Relaxed surfaces of CaNi2O4 (Cmcm)

Miller indices refer to the conventional cell with roughly a = 3.1 Å, b = 9.8 Å, c = 9.6 Å. A slab's termination, or an adsorbate's site, needn't be the most stable one. Unless it was free, the lattice is the bulk crystal's, which may come from another functional.

A (130) slab (8 Ca, 16 Ni and 32 O atoms, net moment 16 μB), relaxed in r2SCAN with the first 28 atoms held:
56
Lattice="6.5913 0 0 0 9.5004 0 0 0 22.998" pbc="T T F"
Ca 4.155 7.125 9.704
O 6.38 7.125 9.73
O 2.245 5.745 9.975
O 2.245 8.505 9.975
Ni 0.309 5.405 10.221
Ni 0.309 8.845 10.221
O 4.895 0 10.402
O 4.895 4.75 10.402
Ni 2.89 0.655 10.583
Ni 2.89 4.095 10.583
O 0.953 0.995 10.83
O 0.953 3.755 10.83
O 3.41 2.375 11.075
Ca 5.635 2.375 11.101
Ca 2.083 7.125 11.897
O 4.308 7.125 11.923
O 0.174 5.745 12.168
O 0.174 8.505 12.168
Ni 4.829 5.405 12.415
Ni 4.829 8.845 12.415
O 2.823 0 12.596
O 2.823 4.75 12.596
Ni 0.818 0.655 12.777
Ni 0.818 4.095 12.777
O 5.473 0.995 13.023
O 5.473 3.755 13.023
O 1.338 2.375 13.268
Ca 3.563 2.375 13.294
O 1.957 7.125 7.438
Ca 6.273 7.125 7.515
O 4.325 5.715 7.767
O 4.325 8.535 7.767
Ni 2.489 5.494 8.077
Ni 2.489 8.757 8.077
O 0.242 4.813 8.395
O 0.242 9.438 8.395
Ni 4.953 0.623 8.471
Ni 4.953 4.128 8.471
O 3.071 0.957 8.6
O 3.071 3.793 8.6
O 5.581 2.375 8.72
Ca 1.227 2.375 8.754
Ca 6.492 7.125 14.244
O 2.137 7.125 14.278
O 4.647 5.707 14.398
O 4.647 8.543 14.398
Ni 2.766 5.373 14.527
Ni 2.766 8.878 14.527
O 0.885 0.063 14.603
O 0.885 4.687 14.603
Ni 5.229 0.744 14.921
Ni 5.229 4.006 14.921
O 3.393 0.965 15.231
O 3.393 3.785 15.231
Ca 1.445 2.375 15.483
O 5.761 2.375 15.56

A (130) slab with H added as an adsorbate (8 Ca, 1 H, 16 Ni and 32 O atoms, net moment 17 μB), relaxed in r2SCAN with the first 28 atoms held:
57
Lattice="6.5913 0 0 0 9.5004 0 0 0 22.998" pbc="T T F"
O 1.957 7.125 6.188
Ca 6.273 7.125 6.265
O 4.325 5.715 6.517
O 4.325 8.535 6.517
Ni 2.489 5.494 6.827
Ni 2.489 8.757 6.827
O 0.242 4.813 7.145
O 0.242 9.438 7.145
Ni 4.953 0.623 7.221
Ni 4.953 4.128 7.221
O 3.071 0.957 7.35
O 3.071 3.793 7.35
Ca 1.227 2.375 7.504
O 5.581 2.375 7.47
Ca 4.155 7.125 8.454
O 6.38 7.125 8.48
O 2.245 5.745 8.725
O 2.245 8.505 8.725
Ni 0.309 5.405 8.971
Ni 0.309 8.845 8.971
O 4.895 0 9.152
O 4.895 4.75 9.152
Ni 2.89 0.655 9.333
Ni 2.89 4.095 9.333
O 0.953 0.995 9.58
O 0.953 3.755 9.58
O 3.41 2.375 9.825
Ca 5.635 2.375 9.851
Ca 2.092 7.126 10.735
O 4.315 7.127 10.688
O 0.188 5.756 10.91
O 0.188 8.497 10.91
Ni 4.849 5.414 11.159
Ni 4.85 8.839 11.159
O 2.901 4.791 11.293
O 2.9 9.462 11.293
Ni 0.823 0.664 11.503
Ni 0.824 4.088 11.503
O 5.445 1.012 11.693
O 5.445 3.741 11.694
Ca 3.567 2.376 12.037
O 1.329 2.376 12.05
Ca 6.538 7.125 13.001
O 4.74 5.748 13.09
O 2.165 7.125 13.072
O 4.745 8.505 13.089
Ni 2.815 5.373 13.255
Ni 2.818 8.877 13.254
O 0.743 0.146 13.372
O 0.748 4.61 13.37
Ni 5.381 0.644 13.64
Ni 5.379 4.108 13.64
O 3.53 0.976 13.987
O 3.525 3.775 13.985
Ca 1.572 2.375 14.234
O 5.822 2.376 14.511
H 5.022 2.373 15.057

A (130) slab (8 Ca, 16 Ni and 32 O atoms, net moment 16 μB), relaxed in r2SCAN with the first 28 atoms held:
56
Lattice="6.5913 0 0 0 9.5004 0 0 0 22.998" pbc="T T F"
O 1.957 7.125 6.188
Ca 6.273 7.125 6.265
O 4.325 5.715 6.517
O 4.325 8.535 6.517
Ni 2.489 5.494 6.827
Ni 2.489 8.757 6.827
O 0.242 4.813 7.145
O 0.242 9.438 7.145
Ni 4.953 0.623 7.221
Ni 4.953 4.128 7.221
O 3.071 0.957 7.35
O 3.071 3.793 7.35
Ca 1.227 2.375 7.504
O 5.581 2.375 7.47
Ca 4.155 7.125 8.454
O 6.38 7.125 8.48
O 2.245 5.745 8.725
O 2.245 8.505 8.725
Ni 0.309 5.405 8.971
Ni 0.309 8.845 8.971
O 4.895 0 9.152
O 4.895 4.75 9.152
Ni 2.89 0.655 9.333
Ni 2.89 4.095 9.333
O 0.953 0.995 9.58
O 0.953 3.755 9.58
O 3.41 2.375 9.825
Ca 5.635 2.375 9.851
Ca 2.091 7.125 10.74
O 4.318 7.125 10.7
O 0.173 5.763 10.918
O 0.172 8.487 10.919
Ni 4.856 5.417 11.173
Ni 4.856 8.833 11.174
O 2.958 4.818 11.282
O 2.96 9.432 11.282
Ni 0.836 0.652 11.501
Ni 0.837 4.098 11.501
O 5.458 1.001 11.743
O 5.458 3.75 11.741
O 1.339 2.375 12.027
Ca 3.543 2.375 12.025
Ca 6.498 7.125 13.039
O 2.155 7.125 13.07
O 4.672 5.707 13.197
O 4.672 8.544 13.201
O 0.927 0.057 13.318
O 0.926 4.693 13.318
Ni 2.792 5.366 13.269
Ni 2.792 8.885 13.27
Ni 5.243 0.752 13.651
Ni 5.244 3.999 13.65
O 3.407 0.977 13.963
O 3.408 3.773 13.961
Ca 1.461 2.376 14.229
O 5.781 2.375 14.283

A (130) slab with CO added as an adsorbate (1 C, 8 Ca, 16 Ni and 33 O atoms, net moment 16 μB), relaxed in r2SCAN with the first 28 atoms held:
58
Lattice="6.5913 0 0 0 9.5004 0 0 0 22.998" pbc="T T F"
O 1.957 7.125 6.188
Ca 6.273 7.125 6.265
O 4.325 5.715 6.517
O 4.325 8.535 6.517
Ni 2.489 5.494 6.827
Ni 2.489 8.757 6.827
O 0.242 4.813 7.145
O 0.242 9.438 7.145
Ni 4.953 0.623 7.221
Ni 4.953 4.128 7.221
O 3.071 0.957 7.35
O 3.071 3.793 7.35
Ca 1.227 2.375 7.504
O 5.581 2.375 7.47
Ca 4.155 7.125 8.454
O 6.38 7.125 8.48
O 2.245 5.745 8.725
O 2.245 8.505 8.725
Ni 0.309 5.405 8.971
Ni 0.309 8.845 8.971
O 4.895 0 9.152
O 4.895 4.75 9.152
Ni 2.89 0.655 9.333
Ni 2.89 4.095 9.333
O 0.953 0.995 9.58
O 0.953 3.755 9.58
O 3.41 2.375 9.825
Ca 5.635 2.375 9.851
O 4.32 7.111 10.714
Ca 2.094 7.118 10.762
O 0.245 5.763 10.912
O 0.16 8.502 10.943
O 2.827 4.64 11.127
Ni 4.898 5.433 11.209
Ni 4.839 8.846 11.176
O 2.947 9.42 11.298
Ni 0.831 0.666 11.521
Ni 0.881 4.086 11.508
O 5.443 1.031 11.768
O 5.553 3.768 11.77
Ca 3.539 2.498 12.04
O 1.338 2.37 12.089
O 4.856 5.785 13.128
O 2.244 7.177 13.095
Ca 6.512 7.399 13.17
O 4.639 8.614 13.241
Ni 2.798 8.955 13.286
O 0.938 0.065 13.363
Ni 5.191 0.829 13.665
Ni 5.293 4.072 13.737
O 0.646 4.444 13.731
Ni 2.998 5.648 13.735
O 3.372 1.058 13.973
O 3.455 3.935 14.005
Ca 1.42 2.195 14.308
O 5.733 2.395 14.367
C 1.26 5.383 14.411
O 0.703 6.098 15.23

A (130) slab with CO added as an adsorbate (1 C, 8 Ca, 16 Ni and 33 O atoms, net moment 14 μB), relaxed in r2SCAN with the first 28 atoms held:
58
Lattice="6.5913 0 0 0 9.5004 0 0 0 22.998" pbc="T T F"
O 1.957 7.125 6.188
Ca 6.273 7.125 6.265
O 4.325 5.715 6.517
O 4.325 8.535 6.517
Ni 2.489 5.494 6.827
Ni 2.489 8.757 6.827
O 0.242 4.813 7.145
O 0.242 9.438 7.145
Ni 4.953 0.623 7.221
Ni 4.953 4.128 7.221
O 3.071 0.957 7.35
O 3.071 3.793 7.35
Ca 1.227 2.375 7.504
O 5.581 2.375 7.47
Ca 4.155 7.125 8.454
O 6.38 7.125 8.48
O 2.245 5.745 8.725
O 2.245 8.505 8.725
Ni 0.309 5.405 8.971
Ni 0.309 8.845 8.971
O 4.895 0 9.152
O 4.895 4.75 9.152
Ni 2.89 0.655 9.333
Ni 2.89 4.095 9.333
O 0.953 0.995 9.58
O 0.953 3.755 9.58
O 3.41 2.375 9.825
Ca 5.635 2.375 9.851
Ca 2.077 7.124 10.692
O 4.289 7.13 10.732
O 0.194 8.478 10.925
O 0.131 5.766 10.987
Ni 4.837 5.402 11.108
Ni 4.84 8.847 11.171
O 2.883 9.459 11.286
O 3.022 4.912 11.413
Ni 0.802 0.663 11.501
Ni 0.763 4.069 11.537
O 5.44 1.006 11.686
O 5.368 3.755 11.7
Ca 3.528 2.285 11.997
O 1.313 2.375 12.061
Ca 6.481 7.18 12.964
O 4.729 8.515 13.105
Ni 3.056 5.236 13.239
O 2.238 7.006 13.246
O 0.719 0.103 13.316
Ni 2.758 9.061 13.306
O 0.544 4.527 13.388
Ni 5.424 3.82 13.593
Ni 5.377 0.702 13.683
O 3.619 3.673 13.817
O 3.591 1.099 13.987
Ca 1.596 2.392 14.311
O 5.951 2.282 14.415
C 2.58 7.048 14.593
O 3.023 5.934 14.995
O 2.472 8.126 15.179

A (130) slab (8 Ca, 16 Ni and 32 O atoms, net moment 16 μB), relaxed in r2SCAN with the first 28 atoms held:
56
Lattice="6.5913 0 0 0 9.5004 0 0 0 22.998" pbc="T T F"
O 1.957 7.125 6.188
Ca 6.273 7.125 6.265
O 4.325 5.715 6.517
O 4.325 8.535 6.517
Ni 2.489 5.494 6.827
Ni 2.489 8.757 6.827
O 0.242 4.813 7.145
O 0.242 9.438 7.145
Ni 4.953 0.623 7.221
Ni 4.953 4.128 7.221
O 3.071 0.957 7.35
O 3.071 3.793 7.35
Ca 1.227 2.375 7.504
O 5.581 2.375 7.47
Ca 4.155 7.125 8.454
O 6.38 7.125 8.48
O 2.245 5.745 8.725
O 2.245 8.505 8.725
Ni 0.309 5.405 8.971
Ni 0.309 8.845 8.971
O 4.895 0 9.152
O 4.895 4.75 9.152
Ni 2.89 0.655 9.333
Ni 2.89 4.095 9.333
O 0.953 0.995 9.58
O 0.953 3.755 9.58
O 3.41 2.375 9.825
Ca 5.635 2.375 9.851
Ca 2.083 7.131 10.74
O 4.303 7.116 10.703
O 0.186 5.763 10.919
O 0.164 8.487 10.932
O 2.914 4.695 11.1
Ni 4.835 5.41 11.178
Ni 4.845 8.831 11.185
O 2.953 9.407 11.306
Ni 0.83 0.654 11.515
Ni 0.845 4.109 11.517
O 5.449 1.004 11.756
O 5.459 3.754 11.752
O 1.33 2.38 12.046
Ca 3.535 2.399 12.028
Ca 6.486 7.128 13.045
O 2.175 7.11 13.111
O 4.645 5.73 13.154
O 4.672 8.555 13.236
O 0.932 0.054 13.334
Ni 2.794 8.9 13.297
O 0.915 4.724 13.357
Ni 2.769 5.415 13.394
Ni 5.243 0.767 13.666
Ni 5.255 4.02 13.667
O 3.398 0.997 13.966
O 3.374 3.832 13.984
Ca 1.449 2.393 14.248
O 5.782 2.385 14.308

A (130) slab with S added as an adsorbate (8 Ca, 16 Ni, 32 O and 1 S atoms, net moment 15.9 μB), relaxed in r2SCAN with the first 28 atoms held:
57
Lattice="6.5913 0 0 0 9.5004 0 0 0 22.998" pbc="T T F"
O 1.957 7.125 6.188
Ca 6.273 7.125 6.265
O 4.325 5.715 6.517
O 4.325 8.535 6.517
Ni 2.489 5.494 6.827
Ni 2.489 8.757 6.827
O 0.242 4.813 7.145
O 0.242 9.438 7.145
Ni 4.953 0.623 7.221
Ni 4.953 4.128 7.221
O 3.071 0.957 7.35
O 3.071 3.793 7.35
Ca 1.227 2.375 7.504
O 5.581 2.375 7.47
Ca 4.155 7.125 8.454
O 6.38 7.125 8.48
O 2.245 5.745 8.725
O 2.245 8.505 8.725
Ni 0.309 5.405 8.971
Ni 0.309 8.845 8.971
O 4.895 0 9.152
O 4.895 4.75 9.152
Ni 2.89 0.655 9.333
Ni 2.89 4.095 9.333
O 0.953 0.995 9.58
O 0.953 3.755 9.58
O 3.41 2.375 9.825
Ca 5.635 2.375 9.851
O 4.321 7.13 10.708
Ca 2.105 7.136 10.77
O 0.17 5.749 10.946
O 0.23 8.479 10.919
O 2.839 0.094 11.123
Ni 4.85 5.403 11.182
Ni 4.871 8.822 11.191
O 2.963 4.834 11.304
Ni 0.863 0.652 11.508
Ni 0.837 4.082 11.526
O 5.521 0.985 11.733
O 5.449 3.72 11.776
Ca 3.53 2.259 12.035
O 1.329 2.367 12.087
Ca 6.545 6.928 13.129
O 2.282 7.066 13.139
O 4.801 8.464 13.116
Ni 2.816 5.285 13.289
O 4.666 5.638 13.261
O 0.964 4.692 13.354
O 0.535 0.292 13.618
Ni 5.269 0.687 13.707
Ni 5.188 3.917 13.669
Ni 3.04 8.567 13.817
O 3.462 0.801 14.012
O 3.37 3.679 13.976
Ca 1.416 2.443 14.318
O 5.717 2.352 14.363
S 1.179 8.933 14.913
